Relaxed point defects in In2Mo3O12 (Pbcn)

Each is one defect in a periodic cell, named by the atoms that it adds and removes. Nearby atoms may have rearranged, and its site needn't be the most stable one. Unless it was free, the lattice is the bulk crystal's, which may come from another functional.

Zr in place of one In atom (In7Mo12O48Zr, charge +1), loosely relaxed in r2SCAN:
68
Lattice="0 9.6741 0 0 0 9.7668 13.344 0 0" pbc="T T T"
O 10.208 3.18 0.104
O 9.821 7.988 0.141
Zr 1.6 2.408 0.349
In 5.097 7.241 0.37
O 13 3.125 0.777
O 7.042 8.025 0.82
O 8.56 0.79 0.945
O 11.512 5.595 0.943
O 7.427 3.601 1.198
Mo 11.42 3.858 1.167
O 12.594 8.432 1.214
Mo 8.61 8.721 1.193
O 1.218 0.815 1.667
O 5.429 5.616 1.712
O 2.295 3.501 1.991
O 4.323 8.389 2.006
Mo 6.677 4.601 2.433
Mo 13.339 9.435 2.437
O 11.033 3.536 2.847
O 8.994 8.414 2.882
O 12.119 0.787 3.164
O 7.91 5.633 3.151
O 5.926 3.603 3.67
Mo 1.932 3.84 3.712
O 0.773 8.455 3.66
Mo 4.722 8.705 3.696
O 4.778 0.776 3.933
O 1.87 5.576 3.949
O 0.375 3.139 4.088
O 6.286 8.008 4.063
In 11.726 2.406 4.536
In 8.257 7.242 4.522
O 3.148 3.127 4.746
O 3.51 7.992 4.762
O 9.829 1.646 5.009
O 10.202 6.527 4.994
In 5.108 2.423 5.231
In 1.599 7.262 5.238
O 7.05 1.643 5.71
O 12.978 6.537 5.692
O 11.485 4.075 5.816
O 8.549 8.876 5.852
Mo 8.616 0.944 6.079
O 12.61 1.231 6.096
Mo 11.412 5.821 6.053
O 7.409 6.052 6.077
O 5.417 4.031 6.606
O 1.233 8.885 6.613
O 4.347 1.259 6.884
O 2.327 6.114 6.908
Mo 0.007 0.239 7.328
Mo 6.655 5.068 7.319
O 11.018 6.133 7.743
O 9.01 1.273 7.766
O 7.889 4.041 8.048
O 12.122 8.91 8.07
O 5.904 6.08 8.546
Mo 4.727 0.962 8.568
O 0.776 1.263 8.577
Mo 1.933 5.829 8.593
O 4.762 8.906 8.83
O 1.85 4.062 8.881
O 6.275 1.661 8.953
O 0.379 6.54 8.954
In 8.267 2.432 9.401
In 11.724 7.265 9.403
O 3.469 1.711 9.613
O 3.145 6.529 9.641

Zr in place of one In atom (In7Mo12O48Zr, charge -1, atomic moments summing to 1.8 μB), loosely relaxed in r2SCAN:
68
Lattice="0 9.6741 0 0 0 9.7668 13.344 0 0" pbc="T T T"
O 10.193 3.128 0.052
O 9.851 8.052 0.149
Zr 1.556 2.386 0.359
In 5.102 7.256 0.389
O 12.989 3.168 0.775
O 7.075 8.02 0.84
O 11.446 5.623 0.918
O 8.535 0.817 0.98
Mo 11.38 3.868 1.135
O 7.37 3.626 1.158
O 12.69 8.327 1.223
Mo 8.631 8.746 1.212
O 1.147 0.857 1.71
O 5.387 5.624 1.762
O 2.274 3.484 2.008
O 4.291 8.378 2.046
Mo 6.672 4.612 2.436
Mo 13.334 9.392 2.472
O 10.981 3.509 2.823
O 9.036 8.435 2.9
O 7.926 5.668 3.099
O 12.035 0.699 3.173
O 6.009 3.607 3.724
Mo 1.942 3.912 3.711
Mo 4.715 8.741 3.722
O 0.807 8.52 3.767
O 4.738 0.82 3.915
O 1.98 5.673 3.87
O 0.348 3.296 4.119
O 6.315 8.091 4.065
In 11.746 2.385 4.484
In 8.257 7.244 4.503
O 3.136 3.175 4.784
O 3.552 8.024 4.834
O 9.818 1.632 5.025
O 10.193 6.499 4.96
In 5.074 2.444 5.26
In 1.613 7.251 5.261
O 12.982 6.43 5.624
O 7.026 1.6 5.697
O 11.399 4.027 5.83
O 8.563 8.844 5.864
O 12.714 1.208 6.006
Mo 11.396 5.78 6.028
O 7.348 6.057 6.029
Mo 8.603 0.92 6.078
O 5.393 4.045 6.667
O 1.263 8.797 6.708
O 4.319 1.259 6.875
O 2.346 6.03 6.858
Mo 0.011 0.22 7.315
Mo 6.675 5.07 7.324
O 11.017 6.154 7.71
O 8.988 1.246 7.768
O 7.941 4.027 7.978
O 12.071 8.917 8.041
Mo 4.718 0.957 8.57
O 0.744 1.265 8.574
Mo 1.957 5.806 8.568
O 6.028 6.081 8.611
O 4.83 8.884 8.814
O 1.883 4.056 8.898
O 0.387 6.51 8.906
O 6.257 1.716 8.988
In 8.246 2.433 9.388
In 11.756 7.277 9.387
O 3.431 1.659 9.604
O 3.176 6.53 9.606

Zr in place of one In atom (In7Mo12O48Zr, charge -3), loosely relaxed in r2SCAN:
68
Lattice="0 9.6741 0 0 0 9.7668 13.344 0 0" pbc="T T T"
O 10.103 3.32 0.004
O 9.996 8.191 0.209
Zr 1.498 2.382 0.414
In 5.166 7.252 0.448
O 7.172 8.126 0.746
O 12.926 3.159 0.754
O 11.54 5.724 0.958
O 12.91 8.404 1.038
O 8.599 0.935 1.059
O 7.19 3.614 1.105
Mo 11.344 3.964 1.095
Mo 8.707 8.849 1.226
O 1.119 0.996 1.903
O 2.282 3.58 1.94
O 5.374 5.671 1.927
O 4.282 8.438 2.054
Mo 6.689 4.607 2.483
Mo 0.002 9.357 2.462
O 10.906 3.564 2.756
O 9.045 8.482 2.923
O 8.017 5.662 3.035
O 11.944 0.54 3.113
Mo 1.963 3.973 3.67
Mo 4.708 8.809 3.735
O 6.164 3.596 3.846
O 0.675 8.369 3.773
O 4.713 0.89 3.923
O 2.123 5.724 3.872
O 0.32 3.503 4.037
O 6.327 8.184 4.076
In 11.723 2.346 4.429
In 8.251 7.229 4.48
O 3.083 3.14 4.766
O 3.548 8.078 4.846
O 10.222 6.516 4.982
O 9.717 1.616 5.07
In 5.052 2.483 5.326
In 1.632 7.231 5.288
O 13.042 6.307 5.679
O 6.937 1.47 5.795
O 11.335 4.004 5.853
O 8.583 8.773 5.917
O 12.977 1.247 5.954
O 7.205 6.069 5.957
Mo 8.554 0.854 6.142
Mo 11.402 5.748 6.053
O 5.27 4.089 6.764
O 1.36 8.774 6.752
O 4.238 1.266 6.924
O 2.446 6.014 6.87
Mo 0.082 0.205 7.298
Mo 6.646 5.082 7.318
O 11.026 6.121 7.749
O 8.969 1.203 7.833
O 7.918 3.963 7.862
O 12.056 8.882 7.856
Mo 4.651 0.91 8.608
Mo 2.013 5.728 8.562
O 0.686 1.188 8.677
O 6.201 6.106 8.686
O 1.854 3.969 8.832
O 4.772 8.828 8.784
O 0.461 6.477 8.903
O 6.194 1.645 9.063
In 11.825 7.319 9.33
In 8.189 2.462 9.379
O 3.244 6.384 9.633
O 3.354 1.576 9.666

Zr in place of one In atom (In7Mo12O48Zr, atomic moments summing to 0.9 μB), loosely relaxed in r2SCAN:
68
Lattice="0 9.6741 0 0 0 9.7668 13.344 0 0" pbc="T T T"
O 10.204 3.134 0.102
O 9.842 8.041 0.149
Zr 1.571 2.411 0.356
In 5.11 7.262 0.373
O 13.009 3.183 0.771
O 7.062 8.016 0.846
O 11.462 5.623 0.929
O 8.529 0.807 0.966
O 7.41 3.633 1.187
Mo 11.403 3.878 1.159
O 12.68 8.336 1.247
Mo 8.622 8.738 1.208
O 1.174 0.85 1.678
O 5.408 5.629 1.731
O 2.299 3.494 2.009
O 4.319 8.381 2.027
Mo 6.674 4.623 2.437
Mo -0.001 9.419 2.46
O 11.026 3.539 2.849
O 9.026 8.433 2.894
O 7.91 5.672 3.125
O 12.069 0.749 3.153
O 5.964 3.623 3.697
Mo 1.959 3.899 3.716
O 0.811 8.541 3.749
Mo 4.732 8.728 3.708
O 4.772 0.804 3.916
O 1.977 5.65 3.898
O 0.371 3.27 4.113
O 6.316 8.06 4.065
In 11.759 2.396 4.513
In 8.273 7.257 4.52
O 3.154 3.161 4.779
O 3.549 8.023 4.805
O 9.838 1.646 5.036
O 10.2 6.507 4.973
In 5.094 2.436 5.243
In 1.612 7.271 5.249
O 12.991 6.459 5.631
O 7.047 1.64 5.696
O 11.436 4.044 5.836
O 8.56 8.871 5.866
O 12.691 1.197 6.028
Mo 11.412 5.796 6.035
O 7.387 6.056 6.049
Mo 8.614 0.945 6.085
O 5.421 4.037 6.64
O 1.269 8.817 6.701
O 4.343 1.268 6.882
O 2.333 6.049 6.861
Mo 0.026 0.231 7.328
Mo 6.676 5.075 7.321
O 11.042 6.163 7.719
O 8.991 1.27 7.775
O 7.929 4.051 8.018
O 12.1 8.938 8.077
Mo 4.734 0.982 8.573
O 0.778 1.289 8.565
Mo 1.96 5.829 8.566
O 5.973 6.089 8.574
O 4.811 8.92 8.837
O 1.891 4.079 8.898
O 0.406 6.543 8.931
O 6.274 1.727 8.959
In 8.267 2.446 9.404
In 11.753 7.282 9.4
O 3.462 1.704 9.6
O 3.191 6.558 9.58

Zr in place of one In atom (In7Mo12O48Zr, charge +1), loosely relaxed in HSE06:
68
Lattice="0 9.6741 0 0 0 9.7668 13.344 0 0" pbc="T T T"
O 10.21 3.135 0.106
O 9.825 7.962 0.146
Zr 1.593 2.411 0.336
In 5.105 7.244 0.356
O 12.991 3.106 0.698
O 7.058 8.019 0.74
O 8.581 0.746 0.905
O 11.499 5.543 0.892
Mo 11.432 3.822 1.127
Mo 8.604 8.694 1.16
O 7.501 3.565 1.27
O 12.526 8.402 1.286
O 1.161 0.786 1.585
O 5.5 5.575 1.629
O 2.232 3.454 2.023
O 4.392 8.343 2.047
Mo 6.679 4.567 2.434
Mo 0.006 9.41 2.43
O 11.102 3.491 2.802
O 8.927 8.37 2.842
O 12.194 0.749 3.243
O 7.846 5.592 3.23
O 5.856 3.566 3.598
O 0.842 8.423 3.586
Mo 1.928 3.81 3.74
Mo 4.728 8.667 3.733
O 4.758 0.721 3.983
O 1.889 5.528 3.989
O 6.272 7.987 4.136
O 0.395 3.127 4.168
In 11.734 2.413 4.546
In 8.251 7.245 4.537
O 3.148 3.097 4.743
O 3.512 7.943 4.76
O 9.827 1.695 5.01
O 10.198 6.554 4.998
In 5.112 2.418 5.215
In 1.591 7.257 5.223
O 7.065 1.665 5.637
O 12.96 6.545 5.608
O 11.465 4.12 5.773
O 8.569 8.929 5.804
Mo 8.61 0.981 6.042
Mo 11.417 5.848 6.019
O 7.479 6.084 6.149
O 12.534 1.268 6.17
O 5.48 4.07 6.527
O 1.157 8.925 6.533
O 4.412 1.302 6.926
O 2.254 6.157 6.954
Mo 0.005 0.277 7.334
Mo 6.653 5.098 7.32
O 8.941 1.318 7.725
O 11.088 6.177 7.704
O 7.819 4.082 8.131
O 12.185 8.953 8.148
O 0.844 1.307 8.511
O 5.831 6.113 8.475
Mo 4.725 0.991 8.606
Mo 1.924 5.854 8.635
O 1.866 4.103 8.937
O 4.742 8.951 8.869
O 6.256 1.666 9.031
O 0.395 6.562 9.03
In 8.257 2.428 9.413
In 11.73 7.265 9.416
O 3.459 1.742 9.616
O 3.14 6.572 9.64

Zr in place of one In atom (In7Mo12O48Zr, atomic moments summing to 0.9 μB), loosely relaxed in HSE06:
68
Lattice="0 9.6741 0 0 0 9.7668 13.344 0 0" pbc="T T T"
O 10.241 2.999 0.102
O 9.812 8.01 0.089
Zr 1.494 2.466 0.351
In 5.094 7.257 0.358
O 13.049 3.162 0.755
O 7.061 7.959 0.78
O 8.495 0.725 0.94
O 11.555 5.634 0.941
Mo 11.387 3.879 1.118
Mo 8.603 8.675 1.158
O 7.515 3.583 1.279
O 12.575 8.411 1.254
O 1.169 0.805 1.605
O 5.488 5.565 1.621
O 2.288 3.462 2.035
O 4.383 8.322 2.079
Mo 6.67 4.567 2.436
Mo 0.03 9.403 2.432
O 11.017 3.518 2.841
O 8.987 8.33 2.827
O 12.195 0.704 3.256
O 7.818 5.597 3.25
O 5.853 3.549 3.59
O 0.886 8.42 3.588
Mo 1.966 3.849 3.733
Mo 4.749 8.674 3.751
O 1.941 5.578 3.948
O 4.758 0.732 3.976
O 6.314 8.02 4.128
O 0.434 3.181 4.177
In 11.732 2.447 4.474
In 8.291 7.239 4.532
O 3.178 3.151 4.767
O 3.562 7.956 4.812
O 9.824 1.695 5.042
O 10.232 6.523 4.968
In 5.109 2.418 5.232
In 1.609 7.268 5.222
O 7.052 1.631 5.633
O 13.003 6.492 5.615
O 11.471 4.096 5.823
O 8.597 8.91 5.801
Mo 8.607 0.965 6.047
Mo 11.44 5.827 6.016
O 12.538 1.278 6.128
O 7.511 6.111 6.169
O 5.529 4.084 6.515
O 1.155 8.931 6.527
O 4.395 1.338 6.946
O 2.327 6.177 6.929
Mo 13.336 0.294 7.31
Mo 6.679 5.116 7.33
O 8.914 1.293 7.734
O 11.084 6.198 7.686
O 12.171 8.967 8.128
O 7.84 4.109 8.154
O 0.827 1.326 8.486
O 5.829 6.127 8.473
Mo 4.721 1.041 8.636
Mo 1.95 5.884 8.606
O 1.9 4.145 8.909
O 0.41 6.589 8.949
O 4.774 8.994 8.912
O 6.25 1.751 9.043
In 8.29 2.427 9.432
In 11.739 7.267 9.415
O 3.454 1.765 9.621
O 3.134 6.614 9.652

Zr in place of one In atom (In7Mo12O48Zr, charge -1, atomic moments summing to 1.8 μB), loosely relaxed in HSE06:
68
Lattice="0 9.6741 0 0 0 9.7668 13.344 0 0" pbc="T T T"
O 10.169 3.093 0.074
O 9.783 7.944 0.092
Zr 1.609 2.319 0.368
In 5.079 7.276 0.352
O 12.948 3.179 0.678
O 11.401 5.559 0.85
O 7.073 7.966 0.865
O 8.582 0.716 0.957
Mo 11.381 3.83 1.087
O 12.565 8.416 1.158
Mo 8.628 8.66 1.19
O 7.533 3.613 1.302
O 1.099 0.903 1.643
O 5.49 5.589 1.65
O 2.239 3.541 1.987
O 4.346 8.304 2.1
Mo 6.667 4.582 2.459
Mo 13.319 9.35 2.467
O 11.051 3.513 2.77
O 9.044 8.315 2.855
O 12.055 0.67 3.3
O 7.818 5.605 3.286
O 5.862 3.549 3.609
Mo 1.938 3.9 3.689
O 0.892 8.548 3.757
Mo 4.751 8.689 3.756
O 4.774 0.75 3.937
O 1.931 5.63 3.917
O 0.394 3.243 4.133
O 6.33 8.047 4.116
In 11.768 2.363 4.451
In 8.29 7.257 4.557
O 3.164 3.188 4.69
O 3.592 7.98 4.856
O 9.811 1.747 5.033
O 10.235 6.511 4.982
In 1.62 7.295 5.241
In 5.075 2.418 5.255
O 12.999 6.457 5.62
O 7.058 1.655 5.657
O 11.464 4.056 5.754
O 8.616 8.939 5.803
Mo 11.442 5.783 6.011
Mo 8.618 0.997 6.055
O 12.565 1.248 6.124
O 7.518 6.148 6.202
O 5.528 4.115 6.506
O 1.164 8.881 6.643
O 4.304 1.321 6.858
O 2.294 6.121 6.913
Mo 13.301 0.255 7.332
Mo 6.698 5.106 7.342
O 8.963 1.315 7.735
O 11.095 6.13 7.69
O 7.868 4.068 8.114
O 12.069 8.934 8.06
O 0.707 1.298 8.534
O 5.884 6.058 8.546
Mo 4.732 0.959 8.553
Mo 1.922 5.818 8.596
O 4.935 8.874 8.797
O 1.83 4.089 8.888
O 0.379 6.531 8.948
O 6.257 1.7 9.135
In 8.193 2.386 9.437
In 11.735 7.275 9.398
O 3.383 1.688 9.581
O 3.131 6.524 9.632

Zr in place of one In atom (In7Mo12O48Zr, charge -3), loosely relaxed in HSE06:
68
Lattice="0 9.6741 0 0 0 9.7668 13.344 0 0" pbc="T T T"
O 3.322 1.691 0.065
O 10.02 8.322 0.313
In 5.016 7.044 0.401
Zr 1.454 2.457 0.483
O 11.288 5.691 0.631
O 7.216 8.474 0.736
O 12.868 3.223 0.831
O 13.106 8.128 0.798
Mo 11.227 3.961 0.898
O 7.393 3.717 1.092
O 8.725 1.106 1.281
Mo 8.73 9.018 1.295
O 0.971 0.927 1.781
O 2.196 3.622 1.974
Mo 0.007 9.151 2.211
O 5.188 4.953 2.339
O 10.566 3.738 2.443
O 4.222 8.409 2.364
Mo 6.773 4.392 2.599
O 11.826 9.669 2.712
O 7.793 5.765 3.015
O 8.907 8.555 2.972
O 0.811 8.35 3.551
Mo 2.268 4.111 3.704
O 2.233 5.86 3.831
O 6.707 3.218 3.92
Mo 4.721 8.763 3.958
O 4.858 0.836 4.067
O 6.267 7.993 4.316
In 11.661 2.398 4.369
O 3.638 3.408 4.517
O 0.879 3.527 4.46
In 8.281 7.231 4.454
O 10.296 6.519 4.604
O 3.512 8.2 5.101
In 1.606 7.317 5.233
In 5.304 2.437 5.352
O 12.96 6.633 5.547
O 9.647 1.641 5.622
O 11.417 4.281 5.897
O 7.854 5.809 5.927
Mo 11.357 5.995 5.892
O 8.675 8.686 5.955
O 6.876 1.239 6.135
O 12.909 1.383 6.215
Mo 8.512 0.68 6.46
O 5.558 4.185 6.532
O 1.23 8.837 6.696
O 2.257 6.006 6.803
O 4.188 1.674 7.049
Mo 7.034 4.906 7.179
Mo 0.074 0.278 7.395
O 10.727 6.548 7.448
O 8.057 3.594 7.755
O 12.017 9.066 7.957
O 8.797 0.774 8.2
Mo 1.616 5.687 8.412
O 13.284 6.16 8.441
O 6.631 5.948 8.457
Mo 4.579 1.137 8.674
O 0.796 1.173 8.742
O 4.628 9.111 8.667
O 1.739 3.944 8.842
O 6.13 1.753 9.183
In 11.63 7.367 9.187
In 8.196 2.38 9.469
O 10.193 3.171 9.501
O 2.441 6.617 9.559

One interstitial H atom (HIn8Mo12O48, charge +1), loosely relaxed in r2SCAN:
69
Lattice="0 9.6741 0 0 0 9.7668 13.344 0 0" pbc="T T T"
O 9.814 8.033 0.116
O 10.243 3.076 0.187
In 1.586 2.442 0.277
In 5.053 7.174 0.383
O 13.052 3.291 0.863
O 11.405 5.638 0.915
O 7.03 7.863 0.854
O 8.447 0.72 0.969
O 12.682 8.55 1.098
O 7.423 3.579 1.225
Mo 11.431 3.9 1.192
Mo 8.569 8.651 1.197
H 3.427 4.292 1.632
O 5.143 5.334 1.623
O 1.283 0.946 1.755
O 2.633 3.766 1.886
O 4.373 8.26 2.086
Mo 6.534 4.513 2.41
Mo 0.053 9.507 2.385
O 11.067 3.607 2.893
O 8.995 8.322 2.874
O 12.139 0.807 3.141
O 7.618 5.682 3.136
O 5.881 3.458 3.648
O 0.802 8.462 3.588
Mo 2.019 3.902 3.702
Mo 4.708 8.685 3.761
O 0.483 3.131 3.887
O 4.656 0.769 3.952
O 1.864 5.587 4.042
O 6.298 8.097 4.195
In 11.753 2.416 4.501
In 8.233 7.218 4.541
O 3.165 3.205 4.791
O 3.516 7.918 4.806
O 10.127 6.356 4.946
O 9.86 1.667 5.036
In 5.13 2.337 5.299
In 1.538 7.364 5.261
O 12.908 6.647 5.634
O 7.078 1.564 5.702
O 11.643 4.074 5.81
O 8.672 8.846 5.852
O 12.65 1.279 6.035
Mo 11.406 5.811 6.023
Mo 8.666 0.916 6.09
O 7.409 6.049 6.116
O 5.458 3.991 6.595
O 1.256 8.954 6.624
O 4.326 1.222 6.917
O 2.291 6.187 6.884
Mo 13.309 0.265 7.309
Mo 6.67 5.037 7.345
O 10.999 6.133 7.703
O 9.04 1.26 7.777
O 12.053 8.892 7.96
O 7.911 4.029 8.087
Mo 4.729 0.956 8.617
O 0.649 1.245 8.595
Mo 1.897 5.835 8.562
O 5.887 6.036 8.561
O 1.855 4.079 8.754
O 6.303 1.653 8.939
O 0.328 6.522 8.931
O 4.758 8.899 8.925
In 8.291 2.391 9.429
In 11.718 7.302 9.372
O 3.527 1.737 9.651
O 3.094 6.499 9.673

One interstitial H atom (HIn8Mo12O48, charge -1), relaxed in r2SCAN:
69
Lattice="0 9.6741 0 0 0 9.7668 13.344 0 0" pbc="T T T"
O 9.855 8.011 0.069
In 1.7 2.431 0.345
In 5.098 7.207 0.374
O 7.727 0.1 0.734
O 13.154 3.314 0.733
O 7.189 7.056 0.868
Mo 11.554 3.979 1.091
O 7.155 4.101 1.12
O 11.608 5.755 1.079
Mo 8.457 8.281 1.138
O 12.684 8.488 1.109
H 8.98 2.113 1.457
O 1.208 0.868 1.74
O 4.595 8.589 1.936
O 5.026 5.793 2.022
O 2.48 3.467 2.073
Mo 0.01 9.446 2.413
Mo 6.385 4.754 2.526
O 11.021 3.417 2.693
O 8.92 8.241 2.858
O 12.065 0.694 3.185
O 5.719 3.411 3.46
O 7.549 5.608 3.563
O 0.794 8.414 3.601
Mo 1.955 3.806 3.72
Mo 4.747 8.747 3.687
O 1.749 5.545 3.92
O 0.404 3.024 3.987
O 4.515 0.77 4.057
O 6.338 8.247 4.229
In 11.734 2.4 4.446
O 3.536 7.809 4.559
In 8.233 7.298 4.656
O 3.123 3.21 4.898
O 10.174 6.472 4.984
O 9.847 1.833 5.183
In 5.092 2.431 5.244
In 1.605 7.252 5.19
O 7.028 1.568 5.659
O 11.62 4.111 5.728
O 12.948 6.652 5.686
O 8.743 8.958 5.907
O 12.638 1.236 6.043
Mo 11.431 5.835 6.033
Mo 8.622 1.025 6.169
O 5.697 4.136 6.333
O 7.542 6.323 6.455
O 1.336 8.929 6.527
O 2.344 6.128 6.859
O 4.437 1.327 6.978
Mo 0.091 0.267 7.27
Mo 6.709 5.096 7.409
O 11.031 6.11 7.727
O 8.854 1.367 7.873
O 12.243 8.885 8.023
O 7.899 4.069 8.179
O 0.831 1.307 8.484
Mo 1.999 5.864 8.571
O 5.624 5.852 8.581
Mo 4.862 0.987 8.66
O 2.188 4.143 8.916
O 0.352 6.371 8.89
O 5.221 8.934 8.858
O 6.238 1.979 9.055
In 11.762 7.279 9.377
O 10.449 3.469 9.627
O 3.073 6.835 9.579
O 3.518 1.458 9.701
In 8.285 2.491 9.706

Nb in place of one Mo atom (In8Mo11NbO48, charge -1), loosely relaxed in r2SCAN:
68
Lattice="0 9.6741 0 0 0 9.7668 13.344 0 0" pbc="T T T"
O 10.175 3.165 0.072
O 9.803 7.972 0.121
In 1.599 2.432 0.37
In 5.057 7.212 0.394
O 12.927 3.159 0.797
O 8.549 0.765 0.939
O 7.032 7.997 0.851
O 11.426 5.608 0.966
O 7.432 3.601 1.191
Mo 11.365 3.856 1.175
O 12.577 8.381 1.25
Mo 8.607 8.695 1.189
O 1.177 0.78 1.697
O 5.462 5.623 1.766
O 2.403 3.573 1.876
O 4.303 8.369 2.028
Mo 6.728 4.608 2.45
Mo 13.287 9.454 2.454
O 10.913 3.521 2.841
O 9.019 8.403 2.877
O 12.011 0.798 3.114
O 7.985 5.645 3.13
O 6.045 3.62 3.721
Nb 1.954 3.919 3.653
Mo 4.751 8.717 3.702
O 0.675 8.545 3.762
O 4.934 0.783 3.874
O 1.903 5.77 3.882
O 0.288 3.187 4.013
O 6.285 7.931 4.064
In 11.783 2.436 4.508
In 8.273 7.247 4.525
O 3.199 3.16 4.812
O 3.525 8.142 4.817
O 9.833 1.702 4.998
O 10.208 6.562 5.018
In 5.053 2.446 5.227
In 1.599 7.273 5.224
O 7.059 1.723 5.699
O 11.404 4.072 5.846
O 12.968 6.491 5.775
O 8.524 8.924 5.803
Mo 8.615 0.996 6.049
O 12.549 1.207 6.108
Mo 11.387 5.812 6.097
O 7.423 6.068 6.089
O 1.217 8.875 6.619
O 5.461 4.03 6.655
O 4.402 1.193 6.858
O 2.367 6.179 6.922
Mo 13.328 0.229 7.341
Mo 6.694 5.069 7.344
O 9.018 1.281 7.743
O 10.964 6.117 7.784
O 7.945 4.047 8.044
O 12.103 8.871 8.085
Mo 4.749 0.909 8.556
O 0.734 1.239 8.567
Mo 1.942 5.774 8.577
O 5.964 6.059 8.602
O 1.852 4.023 8.707
O 4.82 8.838 8.819
O 6.299 1.644 8.954
O 0.37 6.467 8.962
In 8.259 2.411 9.393
In 11.756 7.241 9.426
O 3.496 1.607 9.56
O 3.161 6.423 9.676

Nb in place of one Mo atom (In8Mo11NbO48, charge +1), loosely relaxed in r2SCAN:
68
Lattice="0 9.6741 0 0 0 9.7668 13.344 0 0" pbc="T T T"
O 3.505 1.668 0.007
O 9.8 7.979 0.025
In 1.551 2.486 0.27
In 5.005 7.257 0.264
O 10.017 3.118 0.52
O 12.875 3.202 0.545
O 7.034 7.803 0.707
O 11.394 5.622 0.817
O 8.405 0.632 0.988
Mo 8.562 8.554 1.128
Mo 11.431 3.917 1.21
O 12.526 8.447 1.199
O 5.455 5.518 1.452
O 1.135 0.834 1.589
O 7.188 3.289 1.592
O 2.313 3.673 1.806
O 4.417 8.283 2.062
Mo 13.295 9.493 2.385
Mo 6.336 4.488 2.515
O 8.948 8.118 2.797
O 11.469 3.751 2.982
O 12.078 0.889 3.123
Nb 2.865 4.151 3.469
O 7.46 5.426 3.455
O 4.958 3.786 3.577
O 0.761 8.538 3.614
Mo 4.781 8.774 3.711
O 4.834 0.881 3.812
O 2.287 5.831 3.799
O 6.325 8.069 4.189
O 1.846 2.832 4.501
In 11.627 2.37 4.556
In 8.256 7.195 4.584
O 10.18 6.354 4.846
O 3.55 8.21 4.809
O 9.692 1.781 5.048
In 1.626 7.31 5.143
O 3 3.245 5.334
In 4.981 2.298 5.355
O 12.989 6.527 5.474
O 6.939 1.504 5.692
O 11.62 4.028 5.842
O 8.669 8.887 5.849
Mo 11.46 5.793 5.927
O 12.658 1.247 5.968
Mo 8.554 0.948 6.114
O 7.633 6.078 6.283
O 5.677 3.99 6.428
O 1.23 8.855 6.571
O 2.364 6.2 6.827
O 4.196 1.284 6.997
Mo 0.042 0.274 7.253
Mo 6.71 5.065 7.379
O 11.063 6.239 7.577
O 8.892 1.335 7.799
O 12.132 8.997 8.045
O 0.844 1.285 8.434
O 7.814 4.132 8.393
O 5.699 6.07 8.391
Mo 1.927 5.835 8.492
Mo 4.685 1.008 8.665
O 1.927 4.086 8.672
O 0.328 6.477 8.836
O 4.816 8.942 8.845
O 6.239 1.77 8.969
In 11.759 7.311 9.314
In 8.187 2.38 9.572
O 3.073 6.564 9.629

Nb in place of one Mo atom (In8Mo11NbO48, charge +3), loosely relaxed in r2SCAN:
68
Lattice="0 9.6741 0 0 0 9.7668 13.344 0 0" pbc="T T T"
O 3.522 1.592 0.028
O 10.264 3.117 0.024
In 1.699 2.555 0.076
In 5.246 7.332 0.245
O 13.037 2.982 0.532
O 7.267 8.026 0.768
O 8.755 0.752 0.923
O 11.62 5.499 0.923
Mo 8.824 8.702 1.046
Mo 11.528 3.719 1.067
O 7.646 3.725 1.245
O 12.058 8.381 1.538
O 5.65 5.768 1.673
O 4.653 8.676 1.809
O 2.107 3.37 2.009
Mo 6.82 4.708 2.442
O 13.21 8.552 2.451
O 11.218 3.242 2.731
O 9.448 8.285 2.776
O 8.036 5.746 3.255
O 13.157 7.435 3.449
Nb 11.343 8.456 3.483
O 5.995 3.673 3.589
Mo 4.736 8.855 3.552
Mo 1.84 3.757 3.714
O 4.788 0.878 3.95
O 1.732 5.506 3.963
O 11.5 0.411 4.092
O 6.23 8.088 4.118
O 0.341 2.988 4.238
O 3.299 8.114 4.278
In 8.166 7.386 4.531
In 11.686 2.478 4.693
O 3.147 3.157 4.707
O 10.635 7.194 4.868
In 5.109 2.589 5.229
In 1.655 7.249 5.155
O 9.675 2.193 5.257
O 11.282 4.391 5.547
O 8.794 9.14 5.454
O 6.943 1.647 5.771
O 13.155 6.403 5.997
O 0.894 9.05 6.029
Mo 8.57 1.113 6.091
Mo 11.477 6.012 6.075
O 7.952 6.219 6.225
O 5.672 4.366 6.325
O 12.4 1.546 6.51
O 2.511 6.506 6.942
O 4.402 1.618 7.04
Mo 0.005 0.285 7.273
Mo 6.919 5.185 7.251
O 10.969 6.125 7.734
O 8.866 1.135 7.829
O 7.962 3.971 7.966
O 12.276 8.807 8.079
O 1.062 1.023 8.481
O 6.15 6.141 8.502
O 2.011 4.19 8.588
Mo 2.113 5.958 8.568
Mo 4.777 1.046 8.658
O 4.909 8.953 8.669
O 0.567 6.629 9.094
O 6.298 1.741 9.179
In 8.282 2.461 9.422
In 11.905 7.136 9.372
O 3.339 6.483 9.694
O 9.985 8.021 9.707
